Relaxed point defects in ReSiGa (P4/nmm)

Each is one defect in a periodic cell, named by the atoms that it adds and removes. Nearby atoms may have rearranged, and its site needn't be the most stable one. Unless it was free, the lattice is the bulk crystal's, which may come from another functional.

One interstitial H atom (Ga8HRe8Si8), relaxed in r2SCAN with the lattice free:
25
Lattice="0 -6.3772 0 -3.2219 -3.1886 8.0258 -12.8877 -12.7545 16.0515" pbc="T T T"
Ga -2.412 -8.701 4.728
Ga -2.412 -5.655 4.728
Re -4.033 -7.178 6.174
Re -4.02 -3.989 6.16
Si -5.634 -11.948 7.33
Si -5.634 -8.784 7.33
Si -4.047 -7.178 8.676
Si -4.027 -3.989 8.687
Re -5.634 -8.774 9.86
Re -5.634 -5.581 9.86
Ga -7.254 -10.366 11.34
Ga -7.081 -7.178 11.421
Ga -8.856 -11.956 12.712
Ga -8.856 -8.777 12.712
Re -10.469 -13.555 14.186
Re -10.457 -10.366 14.2
Si -12.078 -15.148 15.361
Si -12.078 -11.963 15.361
Si -10.463 -13.555 16.712
Si -10.443 -10.366 16.702
Re -12.078 -15.147 17.884
Re -12.078 -11.963 17.884
H -12.078 -16.744 18.768
Ga -13.853 -16.744 19.447
Ga -13.68 -13.555 19.366
